Relaxed surfaces of Ba4Ca8F3H21 (P-62m)

Miller indices refer to the conventional cell with roughly a = 12.3 Å, c = 3.9 Å. A slab's termination, or an adsorbate's site, needn't be the most stable one. Unless it was free, the lattice is the bulk crystal's, which may come from another functional.

A (10-10) slab (4 Ba, 8 Ca, 3 F and 21 H atoms), relaxed in r2SCAN with the first 12 atoms held:
36
Lattice="3.8849 0 0 0 12.3673 0 0 0 25.8865" pbc="T T F"
H 0 10.155 11.736
H 0 3.96 11.764
Ca 0 0 12.045
Ca 0 6.192 12.015
H 1.942 7.966 12.528
H 1.942 1.729 12.62
H 1.942 4.814 13.244
H 1.942 11.005 13.255
Ca 0 3.062 13.823
Ca 0 9.297 13.808
H 0 0.839 14.115
F 0 7.058 14.101
H 1.942 1.094 7.998
H 1.942 7.239 7.952
Ca 0 0.166 8.602
Ca 0 6.322 8.568
H 0 4.158 8.691
H 0 10.369 8.673
Ba 1.942 3.117 10.218
Ba 1.942 9.303 10.185
H 0 1.448 10.348
H 0 7.622 10.295
H 1.942 5.824 10.361
H 1.942 12.025 10.378
H 1.942 2.603 15.512
H 1.942 8.954 15.481
H 0 10.694 15.537
F 0 4.499 15.594
Ba 1.942 6.239 15.703
Ba 1.942 12.341 15.652
H 0 0.953 17.217
F 0 7.274 17.17
Ca 0 3.119 17.303
Ca 0 9.422 17.285
H 1.942 10.278 17.941
H 1.942 4.03 17.953

A (10-10) slab (4 Ba, 8 Ca, 3 F and 21 H atoms), relaxed in r2SCAN:
36
Lattice="3.8849 0 0 0 12.3673 0 0 0 26.5579" pbc="T T F"
H 0 7.574 7.991
Ba 1.942 9.37 8.093
H 1.942 11.96 8.294
H 0 10.155 9.379
H 0 3.968 9.475
Ca 0 0.106 9.662
Ca 0 6.099 9.818
H 1.942 7.957 10.14
H 1.942 1.606 10.386
H 1.942 5.096 10.886
H 1.942 10.812 10.91
Ca 0 3.01 11.439
Ca 0 9.324 11.512
H 0 0.757 11.763
F 0 7.12 11.808
H 1.942 2.608 13.279
F 0 4.406 13.279
Ba 1.942 6.182 13.279
H 1.942 8.941 13.279
H 0 10.648 13.279
Ba 1.942 12.345 13.279
F 0 7.12 14.75
H 0 0.757 14.794
Ca 0 9.324 15.046
Ca 0 3.01 15.119
H 1.942 10.812 15.648
H 1.942 5.096 15.672
H 1.942 1.606 16.172
H 1.942 7.957 16.418
Ca 0 6.099 16.74
Ca 0 0.106 16.896
H 0 3.968 17.083
H 0 10.155 17.179
H 1.942 11.96 18.264
Ba 1.942 9.37 18.464
H 0 7.574 18.567

A (11-21) slab (16 Ba, 32 Ca, 12 F and 84 H atoms), relaxed in r2SCAN with the first 65 atoms held:
144
Lattice="12.9631 0 0 -4.7351 12.0673 0 0 0 29.9532" pbc="T T F"
H 5.614 1.397 12.184
H -0.75 5.737 12.184
H 9.756 7.424 12.178
H 3.347 11.794 12.178
Ba 4.075 5.976 12.646
Ca 7.635 7.99 12.635
Ca 4.649 10.026 12.635
Ca 3.485 1.929 12.662
Ca 0.523 3.948 12.662
Ba 8.179 11.995 12.658
H 8.325 2.703 12.841
H -0.525 8.737 12.841
H 10.324 0.319 13.371
H 5.381 3.683 13.375
H 1.463 6.355 13.375
H -3.474 9.727 13.371
H 9.756 4.761 13.561
H 0.868 10.821 13.561
H 2.183 0.538 13.845
H -0.296 2.229 13.845
F 6.325 6.589 13.826
F 3.823 8.294 13.826
Ba 7.015 0.814 14.286
Ca 10.557 2.808 14.291
Ca 7.635 4.808 14.287
Ba -1.804 6.827 14.286
Ca 1.687 8.864 14.287
Ca -1.242 10.853 14.291
H 2.375 3.483 14.542
H 6.546 9.6 14.479
H 4.425 1.173 15.016
H -0.525 4.547 15.016
H 8.64 7.192 14.988
H 3.539 10.67 14.988
F 3.823 5.607 15.221
H 7.943 11.649 15.215
H 9.247 1.434 15.468
H 6.778 3.105 15.474
H 0.414 7.444 15.474
H -2.043 9.131 15.468
Ba 1.115 1.636 15.947
Ba 5.239 7.684 15.936
Ca 8.8 9.698 15.925
Ca 5.813 11.734 15.925
Ca 4.649 3.637 15.952
Ca 1.687 5.656 15.952
H 9.489 4.41 16.131
H 0.64 10.444 16.131
H 11.489 2.027 16.661
H 6.546 5.39 16.664
H 2.627 8.062 16.664
H -2.31 11.435 16.661
H 6.767 0.461 16.85
H -2.043 6.468 16.85
H 3.347 2.246 17.135
H 0.868 3.936 17.135
F 7.489 8.296 17.116
F 4.988 10.002 17.116
Ca 4.657 0.493 17.581
Ba 8.179 2.522 17.575
Ca -1.242 4.515 17.581
Ca 8.8 6.516 17.576
Ba -0.64 8.535 17.575
Ca 2.851 10.572 17.576
H 7.71 11.307 17.769
F 1.584 2.229 8.461
H 4.286 6.296 8.465
H 5.622 8.315 8.461
H 0.145 0.186 8.584
Ba 2.915 4.185 9.262
Ba 6.952 10.268 9.305
Ca 3.539 8.274 9.544
H 1.395 8.793 9.467
H -1.226 10.532 9.511
Ca 2.273 0.287 9.578
Ca -0.379 2.169 9.566
Ca 6.292 6.477 9.551
H 8.716 3.266 10.06
H 0.182 4.341 10.058
H 8.083 7.848 10.097
H 11.172 0.573 10.246
H 7.275 1.189 10.181
H 3.934 1.788 10.202
H -1.393 7.455 10.226
H 4.381 10.361 10.218
F 5.284 4.602 10.278
F 2.544 6.443 10.49
H -3.8 10.739 10.519
Ba 10.125 5.311 10.899
Ba 1.126 11.189 10.874
H 5.286 7.775 11.121
Ca 9.296 1.244 11.188
H 1.161 1.702 11.162
Ca 6.616 3.08 11.205
Ca 0.616 7.307 11.196
Ca -2.303 9.268 11.19
H 11.307 2.858 11.62
H 7.455 5.532 11.573
F 2.646 3.886 11.806
H 2.363 8.922 11.823
H 6.764 9.914 11.797
H -1.514 11.547 11.857
H 3.555 5.035 17.656
H 9.573 0.37 17.994
H 5.615 2.903 18.12
H 0.653 6.268 18.125
H -3.148 8.965 18.176
H 10.342 3.226 18.731
H 8.025 4.801 18.69
H 1.462 9.272 18.701
H -0.8 10.822 18.72
F 4.958 7.21 18.796
H 0.748 1.228 19.019
Ca 5.839 5.176 19.132
H 6.509 0.074 19.211
H -2.326 6.082 19.168
Ca 11.407 1.315 19.298
Ba 2.251 3.4 19.327
Ca 2.723 7.513 19.261
Ca -2.914 11.268 19.308
Ba 6.362 9.403 19.366
H 3.691 9.744 19.495
H 3.759 1.115 19.698
H -0.416 4.041 19.764
H 8.023 7.099 19.794
H 7.976 2.129 20.099
H -0.9 8.188 20.051
H 4.448 3.966 20.33
H 2.045 5.657 20.357
F 8.583 9.988 20.415
F 5.956 11.623 20.42
Ca 5.796 2.206 20.533
Ca -0.118 6.247 20.586
Ca -2.982 8.237 20.621
H 6.792 4.254 20.926
Ba 9.352 4.313 20.861
Ca 8.586 0.119 21.006
H 1.376 7.863 20.984
Ba 0.702 10.317 21.004
H -1.946 10.263 21.112
H 10.3 1.973 21.202
H -2.117 6.438 21.819
H 6.454 0.667 21.882
H 3.122 10.497 22.113

A (20-21) slab (16 Ba, 32 Ca, 12 F and 84 H atoms), relaxed in r2SCAN with the first 60 atoms held:
144
Lattice="12.3673 0 0 6.1836 13.2319 0 0 0 28.3784" pbc="T T F"
H 5.345 1.067 11.926
F 11.493 1.056 11.933
H 8.396 7.702 11.912
H 14.591 7.68 11.928
Ca 3.122 0.831 12.097
Ca 9.254 0.818 12.106
Ca 6.184 7.452 12.093
Ca 12.359 7.476 12.075
H 3.564 3.422 12.617
Ba 6.205 3.422 12.617
H 9.629 3.422 12.617
Ba 12.367 3.422 12.617
H 6.55 10.038 12.617
H 12.734 10.038 12.617
Ba 15.449 10.023 12.628
Ba 9.265 10.053 12.606
Ca 3.122 6.013 13.137
Ca 9.254 6.025 13.128
Ca 12.367 12.623 13.141
Ca 6.175 12.599 13.158
H 5.345 5.777 13.308
F 11.493 5.788 13.3
H 8.407 12.396 13.306
H 14.579 12.374 13.322
H 10.585 8.202 13.949
H 1.369 1.502 14.009
H 7.546 1.512 14.003
H 4.455 8.128 14.003
H 7.92 4.563 14.189
F 14.115 4.563 14.189
H 10.994 11.198 14.175
H 17.178 11.159 14.203
H 10.585 0.923 14.429
H 4.455 0.997 14.376
H 7.546 7.614 14.376
H 13.736 7.623 14.369
H 5.345 3.348 15.07
F 11.493 3.337 15.078
H 8.396 9.983 15.056
H 14.591 9.961 15.072
Ca 3.122 3.112 15.242
Ca 6.184 9.734 15.237
Ca 12.359 9.757 15.22
Ca 9.254 3.1 15.251
H 3.564 5.703 15.762
Ba 6.205 5.703 15.762
H 9.629 5.703 15.762
Ba 12.367 5.703 15.762
H 6.55 12.319 15.762
Ba 9.265 12.334 15.751
H 12.734 12.319 15.761
Ba 15.449 12.304 15.772
Ca 12.359 1.649 16.303
Ca 6.184 1.673 16.286
Ca 9.254 8.307 16.273
Ca 15.489 8.295 16.281
F 11.493 8.069 16.445
H 2.224 1.445 16.451
H 8.396 1.423 16.467
H 5.345 8.058 16.453
F 7.955 12.64 7.942
H 4.411 5.398 8.367
H 13.674 3.523 8.54
H 8.798 5.408 8.64
H 12.037 11.988 8.637
H 10.552 9.895 8.732
H 16.702 9.996 8.688
H 7.465 3.282 8.775
H 14.401 5.749 8.901
F 17.618 12.296 8.886
Ca 9.533 11.866 9.101
Ba 12.781 1.152 9.198
Ca 6.395 5.19 9.18
Ca 12.435 5.271 9.303
Ba 15.743 7.728 9.33
Ca 15.54 11.863 9.323
Ba 6.279 1.151 9.499
Ba 9.317 7.794 9.459
H 9.277 0.934 9.633
H 6.527 7.488 9.663
H 12.464 7.63 9.659
H 3.617 0.803 9.755
F 11.355 3.386 9.93
Ca 3.075 4.067 9.936
H 14.442 10.019 9.966
H 8.241 10.101 9.951
H 5.224 3.447 10.103
Ca 9.18 3.71 10.145
Ca 12.269 10.289 10.132
Ca 6.079 10.568 10.087
H 10.583 5.879 10.848
F 1.802 2.345 11.024
H 4.432 5.946 11.038
H 7.511 12.478 10.985
H 13.753 12.456 10.972
H 10.9 8.816 11.144
H 4.83 8.906 11.082
H 7.857 2.208 11.163
H 7.627 5.28 11.256
H 13.648 5.323 11.3
H 16.732 11.848 11.343
H 10.756 11.85 11.255
H 16.764 10.405 17.047
H 7.608 3.837 17.112
H 13.654 3.815 17.123
H 10.676 10.544 17.094
H 10.978 0.201 17.323
H 4.769 0.311 17.259
F 14.12 6.804 17.322
H 7.874 6.929 17.262
H 7.524 9.856 17.347
H 4.454 3.225 17.367
H 10.571 3.218 17.508
H 13.744 9.895 17.463
Ca 9.142 5.356 18.2
Ca 12.225 11.994 18.244
H 5.227 5.743 18.314
H 8.345 12.367 18.292
F 11.313 5.703 18.361
H 14.373 12.304 18.444
Ca 3.062 5.169 18.524
Ca 6.195 11.802 18.495
H 6.55 1.583 18.69
H 9.624 8.229 18.692
H 12.485 1.587 18.815
Ba 9.376 1.313 18.932
H 15.628 8.273 18.885
Ba 3.255 1.458 19.015
Ba 12.489 7.946 18.955
Ba 6.372 8.075 19.023
Ca 15.568 10.522 19.047
Ca 12.414 3.88 19.104
Ca 6.366 3.934 19.187
Ca 9.496 10.57 19.195
H 5.171 10.157 19.537
H 2.023 3.507 19.581
H 7.497 5.814 19.636
H 8.819 3.689 19.728
F 11.789 10.26 19.663
H 16.654 12.376 19.719
H 10.576 12.502 19.693
H 13.544 5.742 19.84
H 4.398 3.769 20.031
H 7.523 10.391 20.033

A (11-20) slab (8 Ba, 16 Ca, 6 F and 42 H atoms), relaxed in r2SCAN with the first 26 atoms held:
72
Lattice="3.8849 0 0 0 21.4208 0 0 0 27.8114" pbc="T T F"
Ca 0 8.903 12.344
Ca 0 12.518 12.344
Ca 0 1.792 12.395
Ba 1.942 5.337 12.354
Ba 1.942 16.084 12.354
Ca 0 19.628 12.395
H 1.942 10.71 12.718
H 1.942 0 12.837
H 1.942 2.995 13.728
H 1.942 7.624 13.675
H 1.942 13.797 13.675
H 1.942 18.425 13.728
H 0 5.331 14.084
H 0 16.089 14.084
H 0 1.5 14.618
F 0 9.197 14.583
F 0 12.224 14.583
H 0 19.92 14.618
Ca 0 7.111 15.448
Ca 0 14.31 15.448
Ba 1.942 0 15.478
Ca 0 3.57 15.457
Ba 1.942 10.71 15.457
Ca 0 17.851 15.457
H 1.942 5.355 15.824
H 1.942 16.066 15.824
H 0 5.299 7.987
H 0 16.122 7.987
F 0 1.649 8.395
H 0 9.014 8.399
H 0 12.406 8.399
F 0 19.772 8.395
Ba 1.942 0 9.091
Ba 1.942 10.71 9.137
Ca 0 3.627 9.339
Ca 0 7.003 9.323
Ca 0 14.418 9.323
Ca 0 17.794 9.339
H 1.942 5.37 9.763
H 1.942 16.051 9.763
H 1.942 2.431 10.527
H 1.942 18.99 10.527
H 1.942 8.319 10.574
H 1.942 13.102 10.574
H 0 10.71 10.922
F 0 0 10.953
H 0 6.827 11.537
H 0 14.594 11.537
H 0 3.84 11.558
H 0 17.581 11.558
H 1.942 2.431 16.726
H 1.942 8.269 16.73
H 1.942 13.152 16.73
H 1.942 18.99 16.726
H 0 0 17.216
F 0 10.71 17.246
H 0 3.944 17.69
H 0 6.771 17.701
H 0 14.65 17.701
H 0 17.477 17.69
Ba 1.942 5.35 18.517
Ba 1.942 16.071 18.517
Ca 0 1.806 18.571
Ca 0 8.898 18.628
Ca 0 12.522 18.628
Ca 0 19.615 18.571
H 1.942 0 18.976
H 1.942 10.71 19.168
H 1.942 2.858 19.517
H 1.942 7.821 19.527
H 1.942 13.6 19.527
H 1.942 18.563 19.517
